Relaxed point defects in YHoLi2Te4 (P2/m)

Each is one defect in a periodic cell, named by the atoms that it adds and removes. Nearby atoms may have rearranged, and its site needn't be the most stable one. Unless it was free, the lattice is the bulk crystal's, which may come from another functional.

Te in place of one Ho atom (Ho7Li16Te33Y8, charge -3), relaxed in r2SCAN+rVV10:
64
Lattice="1.3439 8.653 -7.3027 1.3439 -8.653 -7.3027 -14.2935 0 0.0062" pbc="T T T"
Te -6.44 0.026 -13.732
Li -8.519 -2.058 -12.649
Ho -1.352 -0.075 -12.59
Li -8.689 2.116 -12.594
Te -3.137 -2.281 -11.841
Te -10.445 -0.023 -11.832
Te -3.216 2.149 -11.806
Li 1.984 -2.254 -10.869
Li -5.307 0.15 -10.875
Li -12.233 2.181 -10.809
Te -6.54 -2.315 -10.333
Te -6.935 2.397 -10.246
Te 0.003 -4.42 -10.035
Te 0.109 -0.049 -9.981
Te 0.053 4.325 -10.006
Ho -8.873 -3.737 -9.282
Ho -8.918 4.352 -9.293
Li -1.686 -2.206 -9.16
Te -9.333 -0.372 -9.127
Li -1.672 2.156 -9.144
Te -11.021 -6.503 -8.155
Te -3.75 -4.382 -8.162
Te -3.743 0.047 -8.239
Te -3.796 4.358 -8.23
Te -10.952 6.534 -8.212
Te -10.95 2.528 -8.116
Te -11.278 -2.723 -7.945
Y -12.324 -0.02 -7.582
Y -5.843 2.175 -7.463
Y -5.737 -2.122 -7.432
Y -5.846 -6.447 -7.329
Y -5.811 6.501 -7.323
Y -12.937 8.63 -7.293
Y 1.011 -4.563 -7.181
Y 1.296 4.407 -7.23
Te -7.748 -4.224 -6.477
Te -7.786 -0.025 -6.528
Te -7.747 4.336 -6.468
Te -0.662 -2.172 -6.374
Te -0.543 2.099 -6.399
Te -0.703 6.504 -6.377
Te -0.786 -6.672 -6.29
Li -9.953 -2.25 -5.372
Ho -2.561 -0.004 -5.419
Li -9.925 2.247 -5.382
Ho -2.572 4.233 -5.444
Ho -2.659 -4.302 -5.332
Te -11.675 0.012 -4.621
Te -4.571 2.105 -4.6
Te -11.791 -4.365 -4.505
Te -4.563 -2.119 -4.546
Te -11.694 4.418 -4.503
Li 0.672 -2.168 -3.66
Li -6.523 -4.227 -3.647
Li -6.542 0.079 -3.553
Li -13.609 2.16 -3.596
Li -6.362 4.164 -3.643
Te -8.421 -2.022 -2.817
Te -8.494 2.273 -2.782
Te -1.302 -0.023 -2.717
Li -3.086 -2.186 -1.901
Ho -10.403 0.11 -1.924
Li -3.132 2.109 -1.913
Te -5.179 0.018 -0.874

Te in place of one Ho atom (Ho7Li16Te33Y8, charge -2, atomic moments summing to 0.7 μB), loosely relaxed in r2SCAN+rVV10:
64
Lattice="1.3439 8.653 -7.3027 1.3439 -8.653 -7.3027 -14.2935 0 0.0062" pbc="T T T"
Te -6.433 -0.002 -13.712
Li -8.553 -2.113 -12.615
Ho -1.326 -0.004 -12.599
Li -8.597 2.153 -12.618
Te -10.434 0.016 -11.865
Te -3.167 -2.207 -11.797
Te -3.177 2.189 -11.794
Li 1.979 -2.218 -10.917
Li -5.318 0.006 -10.869
Li -12.273 2.242 -10.853
Li -5.169 4.318 -10.929
Te -6.873 -2.352 -10.219
Te -6.97 2.295 -10.194
Te 0.045 -4.366 -10.039
Te 0.138 -0.005 -9.997
Te 0.046 4.37 -10.03
Ho -8.885 -4.299 -9.266
Ho -8.919 4.325 -9.273
Li -1.68 -2.171 -9.159
Li -1.674 2.179 -9.159
Te -9.523 -0.078 -9.115
Te -10.971 -6.524 -8.182
Te -3.778 -4.364 -8.19
Te -3.802 0.007 -8.245
Te -3.803 4.343 -8.205
Te -10.967 6.535 -8.19
Te -11.028 2.604 -8.064
Te -11.014 -2.623 -8.008
Y -12.394 -0.006 -7.543
Y -5.823 -2.164 -7.423
Y -5.851 2.152 -7.423
Y -5.794 -6.501 -7.296
Y -5.802 6.487 -7.294
Y 1.177 -4.449 -7.239
Y 1.212 4.439 -7.233
Te -7.846 -0.017 -6.532
Te -7.73 -4.335 -6.436
Te -0.592 -2.119 -6.41
Te -0.582 2.119 -6.411
Te -7.749 4.327 -6.445
Te -0.718 6.55 -6.357
Te -0.72 -6.558 -6.344
Ho -2.585 0.001 -5.459
Ho -2.617 -4.272 -5.386
Li -9.914 2.249 -5.386
Ho -2.614 4.261 -5.411
Li -9.895 -2.174 -5.347
Te -4.559 -2.128 -4.567
Te -11.662 0.021 -4.599
Te -4.564 2.124 -4.576
Te -11.739 -4.345 -4.522
Te -11.724 4.39 -4.511
Li 0.674 -2.158 -3.662
Li -6.443 -0.006 -3.565
Li -13.611 2.171 -3.647
Li -6.435 4.267 -3.62
Te -8.38 -2.092 -2.815
Te -1.307 0.007 -2.756
Te -8.384 2.093 -2.812
Li -3.1 -2.159 -1.92
Ho -10.375 0.005 -1.906
Li -3.108 2.161 -1.902
Te -5.149 -0.008 -0.858
Y -0.026 0 -0.054

Te in place of one Y atom (Ho8Li16Te33Y7, charge +1), loosely relaxed in r2SCAN+rVV10:
64
Lattice="1.3439 8.653 -7.3027 1.3439 -8.653 -7.3027 -14.2935 0 0.0062" pbc="T T T"
Te -6.396 0.042 -13.729
Ho -1.26 -0.018 -12.675
Li -8.58 2.163 -12.698
Li -8.66 -2.254 -12.643
Te -10.337 -0.018 -11.874
Te -3.214 2.161 -11.874
Te -3.187 -2.172 -11.788
Li 2.017 -2.163 -10.954
Li -12.242 2.166 -10.997
Li -5.136 -0.013 -10.927
Li -5.128 4.338 -10.925
Te -7.069 -2.161 -10.118
Te -7.057 2.165 -10.108
Te 0.075 -4.308 -10.029
Te 0.098 0.057 -10.046
Te 0.095 4.278 -10.043
Li -1.599 -2.069 -9.265
Ho -9.007 -4.306 -9.235
Ho -8.979 0.004 -9.237
Ho -8.983 4.323 -9.236
Li -1.684 2.167 -9.055
Te -10.954 -6.49 -8.19
Te -3.87 -4.372 -8.174
Te -10.946 -2.158 -8.178
Te -3.804 0.005 -8.203
Te -10.967 2.161 -8.243
Te -3.809 4.321 -8.204
Te -10.949 6.49 -8.179
Y -12.947 -8.647 -7.299
Te -5.794 -6.5 -7.297
Y -12.946 -4.331 -7.298
Y -5.798 -2.128 -7.302
Y -12.945 0.005 -7.298
Y -5.797 2.16 -7.297
Y -12.945 4.322 -7.299
Y -5.797 6.458 -7.3
Te -0.644 -6.49 -6.417
Te -7.734 -4.373 -6.429
Te -0.659 -2.157 -6.427
Te -7.799 0.004 -6.4
Te -0.635 2.163 -6.362
Te -7.795 4.321 -6.399
Te -0.657 6.485 -6.422
Li -9.922 2.163 -5.547
Ho -2.602 -4.311 -5.37
Ho -2.63 0.008 -5.366
Ho -2.628 4.318 -5.367
Li -10.003 -2.074 -5.339
Te -11.68 -4.308 -4.574
Te -11.7 0.054 -4.556
Te -11.7 4.275 -4.558
Te -4.534 -2.164 -4.487
Te -4.545 2.165 -4.495
Li 0.671 -2.161 -3.654
Li -6.468 -0.015 -3.677
Li -6.469 4.335 -3.675
Li 0.637 2.166 -3.606
Te -8.412 -2.167 -2.814
Te -1.266 -0.015 -2.727
Te -8.39 2.165 -2.725
Li -2.947 -2.247 -1.959
Ho -10.348 -0.023 -1.931
Li -3.034 2.165 -1.902
Te -5.206 0.041 -0.878

Te in place of one Y atom (Ho8Li16Te33Y7, charge -1), loosely relaxed in r2SCAN+rVV10:
64
Lattice="1.3439 8.653 -7.3027 1.3439 -8.653 -7.3027 -14.2935 0 0.0062" pbc="T T T"
Te 1.856 0.054 -14.312
Te -6.404 0.003 -13.705
Li -8.639 -2.132 -12.782
Ho -0.952 0.002 -12.849
Li -8.643 2.106 -12.775
Te -10.456 -0.007 -11.891
Te -3.096 -2.083 -11.834
Te -3.095 2.088 -11.832
Li -5.119 -4.27 -10.975
Li -5.084 0.005 -11.016
Li -5.133 4.272 -10.956
Li -12.255 -2.243 -10.934
Li -12.225 2.207 -10.861
Te -7.057 -2.15 -10.156
Te -7.062 2.164 -10.156
Te 0.158 0.004 -10.076
Te 0.076 -4.338 -10.03
Te 0.086 4.329 -10.038
Ho -8.973 0.009 -9.295
Ho -8.96 -4.371 -9.232
Li -1.658 -2.141 -9.221
Li -1.662 2.128 -9.214
Ho -8.97 4.386 -9.225
Te -10.904 -6.455 -8.228
Te -3.824 -4.285 -8.188
Te -10.893 -2.113 -8.209
Te -3.814 0.005 -8.199
Te -10.897 2.132 -8.198
Te -3.823 4.299 -8.196
Te -10.928 6.474 -8.221
Y -12.806 -4.272 -7.352
Y -5.764 -6.49 -7.289
Y -5.827 -2.148 -7.342
Y -12.949 0.001 -7.29
Y -5.825 2.161 -7.347
Y -12.831 4.287 -7.34
Y -5.759 6.505 -7.293
Te -7.799 0.007 -6.463
Te -0.677 -6.078 -6.4
Te -7.74 -4.325 -6.407
Te -0.636 -2.12 -6.362
Te -0.634 2.117 -6.363
Te -7.734 4.342 -6.409
Te -0.669 6.089 -6.374
Li -9.881 -2.18 -5.381
Ho -2.625 0.007 -5.416
Li -9.877 2.159 -5.37
Ho -2.746 -4.218 -5.303
Ho -2.727 4.239 -5.315
Te -11.662 -4.33 -4.568
Te -11.653 -0.008 -4.571
Te -11.656 4.311 -4.573
Te -4.611 -2.091 -4.491
Te -4.607 2.101 -4.497
Li -13.563 -2.135 -3.562
Li -6.534 0.004 -3.604
Li -13.567 2.12 -3.556
Te -8.379 -2.13 -2.796
Te -8.373 2.136 -2.794
Te -1.317 -0.008 -2.652
Li -3.085 -2.223 -1.877
Ho -10.398 0.006 -1.868
Li -3.119 2.198 -1.932
Te -5.101 0.009 -0.909

Te in place of one Y atom (Ho8Li16Te33Y7, charge -3), loosely relaxed in r2SCAN+rVV10:
64
Lattice="1.3439 8.653 -7.3027 1.3439 -8.653 -7.3027 -14.2935 0 0.0062" pbc="T T T"
Te -6.412 -0.013 -13.691
Te 2.008 1.153 -13.231
Ho -0.946 0.12 -12.819
Li -8.559 2.088 -12.729
Te -3.087 -2.084 -11.83
Te -10.069 -0.247 -11.826
Te -3.174 2.118 -11.808
Li -12.169 -2.182 -11.058
Li -5.128 -4.247 -10.982
Li -5.123 -0.025 -10.918
Li -5.162 4.27 -10.914
Li -12.312 2.215 -10.691
Te 0.249 -4.252 -10.117
Te -7.072 -2.144 -10.078
Te -7.092 2.138 -10.053
Te 0.068 4.258 -10.099
Te 0.061 -0.081 -9.994
Ho -8.997 -4.34 -9.209
Li -1.683 -2.262 -9.209
Li -1.698 2.107 -9.21
Ho -9.018 4.361 -9.192
Ho -9.028 -0.036 -9.108
Te -10.843 -6.488 -8.258
Te -4.033 -4.182 -8.268
Te -3.846 -0.016 -8.206
Te -10.977 2.134 -8.156
Te -3.837 4.313 -8.215
Te -10.961 6.473 -8.223
Te -10.987 -2.244 -8.121
Y -5.796 -6.508 -7.303
Y 1.331 -0.084 -7.293
Y -5.767 2.163 -7.309
Y 1.343 4.396 -7.31
Y -5.792 6.477 -7.256
Te -1.468 -6.099 -7.219
Y 1.266 -4.688 -7.205
Y -5.886 -2.107 -7.243
Te -0.628 2.127 -6.456
Te -0.664 6.39 -6.47
Te -7.777 -4.345 -6.367
Te -0.649 -2.234 -6.432
Te -7.761 4.291 -6.371
Te -7.792 0.049 -6.331
Li -9.85 6.29 -5.551
Li -9.893 -2.215 -5.372
Ho -2.555 -0.015 -5.377
Ho -2.572 4.367 -5.401
Ho -2.755 -4.226 -5.341
Li -9.91 2.121 -5.349
Te -11.653 -0.043 -4.577
Te -11.662 4.254 -4.582
Te -11.636 -4.341 -4.541
Te -4.615 -2.089 -4.463
Te -4.518 2.168 -4.51
Li -13.612 -2.154 -3.622
Li -13.603 2.02 -3.582
Li -6.475 0.05 -3.546
Te -8.408 -2.172 -2.766
Te -1.172 -0.093 -2.815
Te -8.409 2.137 -2.786
Li -2.6 2.117 -2.555
Li -2.933 -2.078 -1.915
Ho -10.404 -0.023 -1.863
Te -5.233 -0.073 -0.907

Li in place of one Te atom (Ho8Li17Te31Y8, charge +3), relaxed in r2SCAN+rVV10:
64
Lattice="1.3439 8.653 -7.3027 1.3439 -8.653 -7.3027 -14.2935 0 0.0062" pbc="T T T"
Te -6.482 0.001 -13.694
Ho -1.343 0.001 -12.589
Te -3.217 -2.199 -11.781
Te -3.219 2.2 -11.782
Li 1.945 -0.023 -11.273
Li -5.133 0 -11.014
Li 2.008 -3.134 -10.926
Li 2.006 3.112 -10.921
Te -7.153 -2.092 -10.129
Te -7.149 2.095 -10.128
Te -0.045 -4.529 -9.932
Te -0.04 4.53 -9.934
Te -0.239 0.01 -9.85
Ho -8.952 -4.339 -9.242
Ho -8.95 4.34 -9.241
Li -1.774 -2.294 -9.142
Li -1.776 2.308 -9.141
Ho -8.863 0.002 -8.865
Te -11.065 -2.098 -8.572
Te -11.057 2.105 -8.554
Te -3.852 0.004 -8.3
Te -3.769 -4.391 -8.183
Te -3.769 4.392 -8.184
Te -10.932 -6.522 -8.135
Te -10.93 6.522 -8.133
Y -5.72 -2.199 -7.375
Y -5.721 2.2 -7.372
Y -5.808 -6.495 -7.269
Y -12.928 -4.322 -7.306
Y 1.305 0.001 -7.293
Y -12.928 4.323 -7.305
Y -5.807 6.498 -7.267
Te -7.758 -4.258 -6.449
Te -0.625 -2.198 -6.367
Te -0.625 2.198 -6.363
Te -7.755 4.26 -6.447
Te -7.667 -0.001 -6.265
Te -0.385 -6.604 -6.048
Te -0.383 6.603 -6.043
Ho -2.665 -0.001 -5.555
Li -9.563 -6.159 -5.545
Li -9.563 6.158 -5.543
Ho -2.606 -4.34 -5.356
Li -9.743 -2.056 -5.361
Li -9.746 2.049 -5.363
Ho -2.606 4.341 -5.356
Te -11.516 -4.18 -4.657
Te -11.513 4.175 -4.658
Te -4.528 -2.158 -4.566
Te -11.642 -0.004 -4.611
Te -4.527 2.156 -4.565
Li -6.435 -4.279 -3.669
Li -13.571 -2.114 -3.697
Li -13.573 2.109 -3.692
Li -6.434 4.28 -3.671
Li -6.37 0.002 -3.512
Te -1.362 0.002 -2.864
Te -8.363 -2.165 -2.778
Te -8.365 2.169 -2.778
Ho -10.282 0.001 -1.951
Li -3.261 -2.071 -1.915
Li -3.258 2.071 -1.907
Te -5.108 0 -0.825
Y -0.097 -0.002 -0.363

Ho in place of one Te atom (Ho9Li16Te31Y8, charge +3), relaxed in r2SCAN+rVV10:
64
Lattice="1.3439 8.653 -7.3027 1.3439 -8.653 -7.3027 -14.2935 0 0.0062" pbc="T T T"
Te -6.455 0.033 -13.671
Ho -1.288 -0.005 -12.728
Te -3.144 -2.162 -11.783
Te -3.137 2.17 -11.797
Ho -11.278 -0.707 -11.677
Li -5.128 0.034 -10.985
Li 1.948 2.695 -10.802
Li 1.485 -2.816 -10.38
Te 0.421 -0.156 -10.182
Te -7.084 -2.084 -10.133
Te -7.105 2.169 -10.14
Te 0.025 4.439 -10.004
Te -0.127 -4.689 -9.907
Ho -8.927 -4.288 -9.198
Li -1.801 -2.384 -9.167
Ho -8.947 4.377 -9.214
Li -1.861 2.398 -9.145
Ho -8.873 0.05 -8.971
Te -3.775 0.018 -8.351
Te -10.917 -6.447 -8.212
Te -3.789 -4.38 -8.22
Te -10.948 -2.136 -8.205
Te -10.952 2.204 -8.228
Te -3.804 4.39 -8.214
Te -10.928 6.555 -8.145
Y -5.723 -2.165 -7.367
Y -5.743 2.178 -7.374
Y -5.806 -6.477 -7.28
Y -12.926 -4.346 -7.255
Y -12.94 4.367 -7.339
Y -5.814 6.506 -7.26
Y -12.91 0.016 -7.232
Te -0.617 -2.168 -6.475
Te -0.609 2.189 -6.453
Te -7.75 -4.262 -6.408
Te -7.757 4.286 -6.393
Te -0.549 6.56 -6.368
Te -7.659 -0.008 -6.324
Te -0.413 -6.599 -6.165
Ho -2.659 -0.002 -5.574
Li -9.439 6.378 -5.576
Li -9.659 -6.251 -5.514
Li -9.617 1.977 -5.479
Ho -2.571 -4.34 -5.412
Ho -2.61 4.319 -5.39
Li -9.875 -2.116 -5.326
Te -11.629 -4.307 -4.561
Te -4.5 -2.182 -4.579
Te -4.531 2.15 -4.581
Te -11.657 0.106 -4.55
Te -11.834 4.935 -4.499
Li -6.458 -4.295 -3.67
Li -13.563 -2.172 -3.719
Li 0.526 2.043 -3.684
Li -6.43 4.325 -3.658
Li -6.384 -0.006 -3.588
Te -1.383 -0.08 -2.934
Te -8.368 -2.133 -2.782
Te -8.393 2.218 -2.812
Li -3.228 -2.146 -1.929
Ho -10.272 0.036 -1.918
Li -3.302 1.961 -1.879
Te -5.171 -0.003 -0.89
Y -0.057 0.078 -0.459

Ho in place of one Te atom (Ho9Li16Te31Y8, charge +5), loosely relaxed in r2SCAN+rVV10:
64
Lattice="1.3439 8.653 -7.3027 1.3439 -8.653 -7.3027 -14.2935 0 0.0062" pbc="T T T"
Te -6.316 0.127 -13.74
Ho -1.293 0.087 -12.591
Ho -10.371 -2.08 -11.77
Te -3.167 -2.143 -11.806
Te -3.197 2.268 -11.829
Li -5.039 0.127 -11.094
Li 1.763 2.502 -10.847
Li 0.865 -2.13 -10.346
Te -7.529 -2.025 -10.341
Te -7.166 2.129 -10.138
Te 0.037 4.551 -10.022
Te -0.034 -4.552 -9.935
Te -0.028 0.294 -9.935
Li -1.812 2.359 -9.163
Ho -8.949 4.36 -9.198
Ho -8.981 -4.486 -9.135
Li -1.948 -2.194 -9.132
Ho -8.927 0.153 -8.775
Te -11.125 -2.083 -8.708
Te -3.846 -0.01 -8.377
Te -3.808 -4.286 -8.295
Te -10.997 2.208 -8.274
Te -3.691 4.399 -8.197
Te -10.958 -6.553 -8.061
Te -10.883 6.619 -7.553
Y -5.706 -6.431 -7.354
Y -5.763 -2.157 -7.434
Y -5.667 2.2 -7.408
Y 1.258 4.307 -7.384
Y 1.34 -4.327 -7.276
Y 1.312 0.055 -7.256
Y -5.685 6.518 -7.323
Te -7.755 -4.233 -6.467
Te -0.64 -2.143 -6.483
Te -0.658 2.197 -6.368
Te -7.657 4.242 -6.443
Te -0.572 -6.487 -6.297
Te -7.643 -0.003 -6.27
Te -0.257 6.622 -5.863
Li -8.713 6.501 -5.76
Ho -2.672 0.007 -5.578
Li -9.634 -6.059 -5.482
Ho -2.615 -4.279 -5.44
Li -9.691 1.927 -5.438
Ho -2.613 4.318 -5.317
Li -9.808 -2.213 -5.244
Te -4.567 -2.137 -4.649
Te -11.661 -0.13 -4.556
Te -4.513 2.142 -4.577
Te -11.685 3.78 -4.563
Te -11.69 -4.281 -4.539
Li 0.643 -2.17 -3.875
Li -6.339 4.215 -3.784
Li -6.423 -4.266 -3.645
Li 0.502 2.015 -3.631
Li -6.355 0.008 -3.51
Te -1.364 -0.087 -2.894
Te -8.38 -2.158 -2.768
Te -8.376 2.158 -2.818
Li -3.326 -2.111 -2.043
Ho -10.28 -0.002 -1.915
Li -3.234 2.097 -1.854
Te -5.041 0.014 -0.858
Y -0.215 0.082 -0.357

Ho in place of one Te atom (Ho9Li16Te31Y8, charge +4, atomic moments summing to 0.6 μB), relaxed in r2SCAN+rVV10:
64
Lattice="1.3439 8.653 -7.3027 1.3439 -8.653 -7.3027 -14.2935 0 0.0062" pbc="T T T"
Te -6.477 0.042 -13.676
Ho -1.329 0.011 -12.708
Te -3.161 -2.174 -11.777
Te -3.165 2.184 -11.793
Ho -11.622 -0.926 -11.689
Li -5.109 0.037 -10.991
Li 1.988 2.806 -10.851
Li 1.448 -2.917 -10.207
Te -7.117 -2.026 -10.148
Te 0.246 -0.246 -10.105
Te -7.116 2.145 -10.137
Te 0.007 4.435 -10.003
Te -0.173 -4.754 -9.854
Ho -8.897 -4.268 -9.226
Ho -8.924 4.379 -9.218
Li -1.802 -2.375 -9.146
Li -1.865 2.375 -9.133
Ho -8.79 0.065 -8.817
Te -10.954 -2.06 -8.346
Te -3.761 0.026 -8.343
Te -10.964 2.162 -8.348
Te -10.884 -6.413 -8.246
Te -3.783 -4.393 -8.218
Te -3.777 4.413 -8.187
Te -10.912 6.548 -8.193
Y -5.673 -2.177 -7.395
Y -5.691 2.215 -7.383
Y -12.927 4.355 -7.382
Y -5.816 -6.463 -7.279
Y -12.936 -4.379 -7.223
Y -12.932 0.027 -7.225
Y -5.824 6.5 -7.245
Te -7.744 -4.217 -6.439
Te -0.601 -2.182 -6.449
Te -0.6 2.206 -6.436
Te -7.766 4.267 -6.396
Te -0.578 6.579 -6.436
Te -7.601 0.004 -6.234
Te -0.381 -6.632 -6.086
Li -9.583 -6.167 -5.579
Ho -2.642 -0.005 -5.559
Li -9.458 6.351 -5.639
Li -9.634 2.005 -5.477
Ho -2.577 -4.347 -5.413
Li -9.806 -2.072 -5.325
Ho -2.614 4.306 -5.346
Te -11.563 -4.247 -4.601
Te -4.503 -2.175 -4.592
Te -11.629 0.112 -4.579
Te -4.533 2.136 -4.579
Te -11.877 4.873 -4.516
Li -6.439 -4.278 -3.67
Li -13.573 -2.148 -3.712
Li 0.559 2.074 -3.689
Li -6.413 4.317 -3.669
Li -6.361 -0.004 -3.532
Te -1.353 -0.095 -2.925
Te -8.346 -2.134 -2.777
Te -8.38 2.229 -2.821
Li -3.239 -2.111 -1.98
Ho -10.248 0.038 -1.937
Li -3.33 1.893 -1.908
Te -5.172 -0.002 -0.873
Y 0.007 0.115 -0.455

Y in place of one Te atom (Ho8Li16Te31Y9, charge +3), loosely relaxed in r2SCAN+rVV10:
64
Lattice="1.3439 8.653 -7.3027 1.3439 -8.653 -7.3027 -14.2935 0 0.0062" pbc="T T T"
Y 2.667 0 -14.593
Y -7.878 -0.008 -12.809
Ho -1.269 0.002 -12.702
Te -3.217 -2.163 -11.885
Te -3.218 2.162 -11.884
Te -10.613 0.007 -11.721
Li 1.882 -2.25 -10.896
Li 1.883 2.26 -10.897
Li -4.704 -0.004 -10.802
Te -7.142 -2.053 -10.406
Te -7.143 2.055 -10.406
Te 0.095 -4.388 -10.019
Te 0.082 0.006 -10.05
Te 0.093 4.393 -10.02
Ho -8.969 -4.341 -9.253
Li -1.666 -2.187 -9.265
Li -1.671 2.195 -9.261
Ho -8.963 4.34 -9.25
Ho -9.087 0.001 -9.126
Te -3.799 -4.353 -8.256
Te -3.794 4.352 -8.257
Te -10.95 -2.204 -8.158
Te -3.674 -0.002 -8.25
Te -10.947 2.207 -8.154
Te -10.627 -6.605 -7.708
Te -10.62 6.605 -7.697
Y -5.666 2.113 -7.452
Y -5.768 -6.512 -7.407
Y -5.668 -2.114 -7.448
Y -5.76 6.513 -7.412
Y -12.942 -4.366 -7.271
Y 1.329 0 -7.333
Y -12.944 4.366 -7.274
Te -7.625 -4.227 -6.527
Te -0.635 -2.178 -6.457
Te -7.691 0.001 -6.494
Te -0.633 2.177 -6.455
Te -7.615 4.229 -6.525
Te -0.641 -6.49 -6.403
Te -0.64 6.491 -6.4
Ho -2.598 -4.32 -5.399
Li -9.991 -2.033 -5.364
Ho -2.545 -0.001 -5.372
Li -9.997 2.019 -5.361
Ho -2.596 4.32 -5.398
Li -9.737 -5.32 -5.338
Li -9.727 5.301 -5.332
Te -4.506 -2.137 -4.603
Te -4.504 2.135 -4.605
Te -11.786 -0.004 -4.505
Te -11.893 -4.14 -4.42
Te -11.894 4.14 -4.422
Li 0.489 -2.081 -3.767
Li 0.493 2.079 -3.76
Li -6.309 -4.249 -3.718
Li -6.38 0.002 -3.699
Li -6.303 4.243 -3.715
Te -8.372 -2.2 -2.897
Te -8.376 2.201 -2.896
Te -1.222 -0.001 -2.698
Ho -10.21 -0.002 -2.058
Li -3.096 -2.169 -1.884
Li -3.094 2.178 -1.886
Te -5.136 0.006 -0.953

Y in place of one Te atom (Ho8Li16Te31Y9, charge +5), loosely relaxed in r2SCAN+rVV10:
64
Lattice="1.3439 8.653 -7.3027 1.3439 -8.653 -7.3027 -14.2935 0 0.0062" pbc="T T T"
Te -6.319 0.12 -13.74
Ho -1.3 0.088 -12.595
Te -3.169 -2.145 -11.805
Y -10.377 -2.047 -11.769
Te -3.197 2.267 -11.831
Li -5.047 0.126 -11.09
Li 1.768 2.512 -10.85
Li 0.862 -2.132 -10.339
Te -7.521 -2.019 -10.327
Te -7.174 2.127 -10.133
Te 0.037 4.552 -10.023
Te -0.03 -4.556 -9.938
Te -0.019 0.297 -9.943
Li -1.806 2.361 -9.168
Ho -8.947 4.356 -9.198
Ho -8.981 -4.486 -9.136
Li -1.958 -2.205 -9.132
Ho -8.921 0.155 -8.755
Te -11.12 -2.087 -8.683
Te -3.847 -0.01 -8.379
Te -3.812 -4.292 -8.293
Te -10.992 2.21 -8.274
Te -3.693 4.399 -8.199
Te -10.962 -6.552 -8.056
Te -10.875 6.622 -7.572
Y -5.711 -6.441 -7.351
Y -5.762 -2.152 -7.43
Y -5.66 2.2 -7.416
Y 1.261 4.313 -7.385
Y 1.339 -4.33 -7.275
Y 1.311 0.057 -7.257
Y -5.683 6.517 -7.328
Te -7.755 -4.236 -6.461
Te -0.641 -2.146 -6.491
Te -0.659 2.195 -6.373
Te -7.653 4.239 -6.446
Te -0.574 -6.488 -6.3
Te -7.634 0.003 -6.256
Te -0.275 6.623 -5.878
Li -8.71 6.489 -5.75
Ho -2.674 0.002 -5.589
Li -9.633 -6.062 -5.481
Ho -2.616 -4.281 -5.438
Li -9.696 1.934 -5.433
Ho -2.614 4.319 -5.322
Li -9.81 -2.208 -5.248
Te -4.565 -2.137 -4.645
Te -11.666 -0.124 -4.556
Te -4.514 2.141 -4.582
Te -11.689 3.786 -4.56
Te -11.689 -4.283 -4.536
Li 0.642 -2.17 -3.878
Li -6.336 4.209 -3.784
Li -6.42 -4.265 -3.646
Li 0.506 2.011 -3.636
Li -6.355 0.006 -3.506
Te -1.364 -0.089 -2.902
Te -8.382 -2.163 -2.769
Te -8.377 2.161 -2.814
Li -3.321 -2.111 -2.038
Ho -10.279 0.002 -1.916
Li -3.237 2.101 -1.861
Te -5.043 0.016 -0.859
Y -0.215 0.081 -0.363

Y in place of one Te atom (Ho8Li16Te31Y9, charge +4, atomic moments summing to 0.5 μB), loosely relaxed in r2SCAN+rVV10:
64
Lattice="1.3439 8.653 -7.3027 1.3439 -8.653 -7.3027 -14.2935 0 0.0062" pbc="T T T"
Te -6.323 0.111 -13.734
Ho -1.279 0.064 -12.619
Y -10.42 -1.89 -11.859
Te -3.167 -2.148 -11.805
Te -3.191 2.241 -11.829
Li -5.041 0.119 -11.052
Li 1.787 2.452 -10.882
Li 0.895 -2.17 -10.391
Te -7.508 -1.988 -10.337
Te -7.134 2.159 -10.129
Te 0.034 4.516 -10.03
Te -0.057 -4.558 -9.926
Te -0.032 0.245 -9.946
Ho -8.995 -4.434 -9.212
Li -1.798 2.342 -9.174
Ho -8.97 4.366 -9.197
Li -1.914 -2.167 -9.142
Ho -8.921 0.181 -8.798
Te -11.112 -2.07 -8.729
Te -3.804 -4.282 -8.279
Te -3.809 -0.023 -8.318
Te -11.015 2.202 -8.292
Te -3.702 4.39 -8.203
Te -10.936 -6.503 -8.08
Te -10.851 6.549 -7.639
Y -5.725 -6.429 -7.357
Y -5.758 -2.153 -7.414
Y -5.639 2.186 -7.402
Y 1.26 4.295 -7.375
Y -12.947 -4.311 -7.285
Y 1.322 0.036 -7.267
Y -5.694 6.509 -7.322
Te -7.771 -4.241 -6.485
Te -0.64 -2.151 -6.47
Te -0.662 2.17 -6.389
Te -7.65 4.223 -6.447
Te -0.592 -6.455 -6.301
Te -7.648 0.008 -6.259
Te -0.339 6.553 -5.92
Li -8.736 6.472 -5.774
Li -9.679 -6.11 -5.468
Ho -2.638 -0.003 -5.474
Ho -2.623 -4.282 -5.42
Li -9.735 1.962 -5.431
Ho -2.607 4.313 -5.329
Li -9.811 -2.215 -5.248
Te -11.702 -4.276 -4.55
Te -4.582 -2.139 -4.615
Te -11.669 -0.11 -4.564
Te -4.522 2.138 -4.557
Te -11.707 3.868 -4.6
Li 0.622 -2.154 -3.832
Li -6.35 4.219 -3.759
Li -6.431 -4.274 -3.653
Li 0.503 2.04 -3.636
Li -6.358 0.009 -3.526
Te -8.39 -2.154 -2.776
Te -1.314 -0.075 -2.798
Te -8.396 2.154 -2.829
Li -3.276 -2.106 -2.034
Ho -10.306 -0.004 -1.91
Li -3.211 2.072 -1.866
Te -5.068 0.02 -0.867
Y -0.112 0.073 -0.171
